Relaxed crystal structures

Ir5Si4 (P4/m), relaxed in r2SCAN:
{"group": "P4/m", "cell": {"a": 6.334, "c": 3.081}, "sites": [["Ir", "1c", 0.5, 0.5, 0], ["Ir", "4j", 0.1047, 0.304, 0], ["Si", "4k", 0.3953, 0.1911, 0.5]]}

Pt5Si4 (P21/m), relaxed in r2SCAN:
{"group": "P2_1/m", "cell": {"a": 13.034, "b": 3.542, "c": 6.037, "beta": 98.66}, "sites": [["Pt", "2e", -0.0004, 0.25, 0.1948], ["Pt", "2e", 0.2148, 0.25, 0.3618], ["Pt", "2e", 0.2126, 0.75, 0.7565], ["Pt", "2e", 0.4301, 0.25, 0.3621], ["Pt", "2e", 0.4179, 0.75, 0.9527], ["Si", "2e", 0.08, 0.25, 0.6031], ["Si", "2e", 0.1413, 0.75, 0.118], ["Si", "2e", 0.3049, 0.25, 0.0208], ["Si", "2e", 0.369, 0.75, 0.563]]}

Ir5Si4 (P21/m), relaxed in r2SCAN:
{"group": "P2_1/m", "cell": {"a": 13.285, "b": 2.998, "c": 6.404, "beta": 98.4}, "sites": [["Ir", "2e", 0.0034, 0.25, 0.2062], ["Ir", "2e", 0.2192, 0.25, 0.3595], ["Ir", "2e", 0.2098, 0.75, 0.7642], ["Ir", "2e", 0.4339, 0.25, 0.331], ["Ir", "2e", 0.4182, 0.75, 0.9253], ["Si", "2e", 0.0805, 0.25, 0.5759], ["Si", "2e", 0.1376, 0.75, 0.0936], ["Si", "2e", 0.2965, 0.25, 0.0373], ["Si", "2e", 0.3628, 0.75, 0.5586]]}

Ir3Si2 (P-3m1), relaxed in r2SCAN:
{"group": "P-3m1", "cell": {"a": 3.978, "c": 5.146}, "sites": [["Ir", "1a", 0, 0, 0], ["Ir", "2d", "1/3", "2/3", 0.6729], ["Si", "2d", "1/3", "2/3", 0.2045]]}

Ir5Si4 (R-3m), relaxed in r2SCAN:
{"group": "R-3m", "cell": {"a": 4.057, "c": 26.174}, "sites": [["Ir", "3a", 0, 0, 0], ["Ir", "6c", 0, 0, 0.3979], ["Ir", "6c", 0, 0, 0.2022], ["Si", "6c", 0, 0, 0.2989], ["Si", "6c", 0, 0, 0.1103]]}

Ir5Si4 (P-3m1), relaxed in r2SCAN:
{"group": "P-3m1", "cell": {"a": 3.913, "c": 10.237}, "sites": [["Ir", "1a", 0, 0, 0], ["Ir", "2d", "1/3", "2/3", 0.8316], ["Ir", "2d", "1/3", "2/3", 0.3439], ["Si", "2d", "1/3", "2/3", 0.1026], ["Si", "2d", "1/3", "2/3", 0.581]]}

Os5Si4 (R-3m), relaxed in r2SCAN:
{"group": "R-3m", "cell": {"a": 4.073, "c": 25.465}, "sites": [["Os", "3a", 0, 0, 0], ["Os", "6c", 0, 0, 0.3974], ["Os", "6c", 0, 0, 0.2019], ["Si", "6c", 0, 0, 0.2999], ["Si", "6c", 0, 0, 0.1066]]}

Pt5Si4 (P-3m1), relaxed in r2SCAN:
{"group": "P-3m1", "cell": {"a": 3.973, "c": 10.586}, "sites": [["Pt", "1a", 0, 0, 0], ["Pt", "2d", "1/3", "2/3", 0.8182], ["Pt", "2d", "1/3", "2/3", 0.3526], ["Si", "2d", "1/3", "2/3", 0.1138], ["Si", "2d", "1/3", "2/3", 0.5808]]}

Ir5Si4 (P2/m), relaxed in r2SCAN:
{"group": "P2/m", "cell": {"a": 6.808, "b": 3.955, "c": 5.027, "beta": 89.08}, "sites": [["Ir", "1a", 0, 0, 0], ["Ir", "2m", 0.336, 0, 0.6673], ["Ir", "2n", 0.8234, 0.5, 0.6935], ["Si", "2m", 0.3456, 0, 0.1615], ["Si", "2n", 0.8299, 0.5, 0.2027]]}

Ir5Si4 (P-1), relaxed in r2SCAN:
{"group": "P-1", "cell": {"a": 6.62, "b": 3.977, "c": 5.062, "alpha": 90.63, "beta": 89.17, "gamma": 98.98}, "sites": [["Ir", "1a", 0, 0, 0], ["Ir", "2i", 0.3504, 0.0866, 0.6736], ["Ir", "2i", 0.8064, 0.4516, 0.6934], ["Si", "2i", 0.3577, 0.0982, 0.1596], ["Si", "2i", 0.8322, 0.4544, 0.2123]]}

Ru5Si4 (Pnma), relaxed in r2SCAN:
{"group": "Pnma", "cell": {"a": 5.157, "b": 4.021, "c": 21.953}, "sites": [["Ru", "4c", 0.1532, 0.25, 0.03], ["Ru", "4c", 0.5003, 0.75, 0.0749], ["Ru", "4c", 0.8199, 0.25, 0.1366], ["Ru", "4c", 0.1747, 0.75, 0.182], ["Ru", "4c", 0.4873, 0.25, 0.2389], ["Si", "4c", 0.6723, 0.25, 0.0282], ["Si", "4c", -0.0193, 0.75, 0.0817], ["Si", "4c", 0.3299, 0.25, 0.136], ["Si", "4c", 0.7122, 0.75, 0.2043]]}

Pt5Si4 (I4/m), relaxed in r2SCAN:
{"group": "I4/m", "cell": {"a": 9.169, "c": 3.567}, "sites": [["Pt", "2a", 0, 0, 0], ["Pt", "8h", 0.2646, 0.3826, 0], ["Si", "8h", 0.0438, 0.2698, 0]]}

Rh5Si4 (P21/m), relaxed in r2SCAN:
{"group": "P2_1/m", "cell": {"a": 13.186, "b": 2.97, "c": 6.363, "beta": 98.56}, "sites": [["Rh", "2e", 0.0034, 0.25, 0.2026], ["Rh", "2e", 0.2206, 0.25, 0.366], ["Rh", "2e", 0.2104, 0.75, 0.7631], ["Rh", "2e", 0.4377, 0.25, 0.3335], ["Rh", "2e", 0.4174, 0.75, 0.9319], ["Si", "2e", 0.0807, 0.25, 0.5765], ["Si", "2e", 0.1371, 0.75, 0.0952], ["Si", "2e", 0.2965, 0.25, 0.0412], ["Si", "2e", 0.362, 0.75, 0.5593]]}

Ni5Si4 (P21/m), relaxed in r2SCAN:
{"group": "P2_1/m", "cell": {"a": 12.229, "b": 3.074, "c": 5.756, "beta": 99.26}, "sites": [["Ni", "2e", 0.0021, 0.25, 0.1891], ["Ni", "2e", 0.2256, 0.25, 0.3878], ["Ni", "2e", 0.2158, 0.75, 0.7627], ["Ni", "2e", 0.4413, 0.25, 0.3449], ["Ni", "2e", 0.4231, 0.75, 0.9558], ["Si", "2e", 0.081, 0.25, 0.5954], ["Si", "2e", 0.1408, 0.75, 0.1191], ["Si", "2e", 0.3028, 0.25, 0.0361], ["Si", "2e", 0.3675, 0.75, 0.564]]}

Pt5Si4 (P21/m), relaxed in LDA:
{"group": "P2_1/m", "cell": {"a": 12.912, "b": 3.511, "c": 5.963, "beta": 98.83}, "sites": [["Pt", "2e", 0.001, 0.25, 0.1933], ["Pt", "2e", 0.2168, 0.25, 0.3675], ["Pt", "2e", 0.212, 0.75, 0.757], ["Pt", "2e", 0.4319, 0.25, 0.3601], ["Pt", "2e", 0.4182, 0.75, 0.954], ["Si", "2e", 0.0797, 0.25, 0.6049], ["Si", "2e", 0.1415, 0.75, 0.1213], ["Si", "2e", 0.3042, 0.25, 0.0203], ["Si", "2e", 0.3679, 0.75, 0.5607]]}
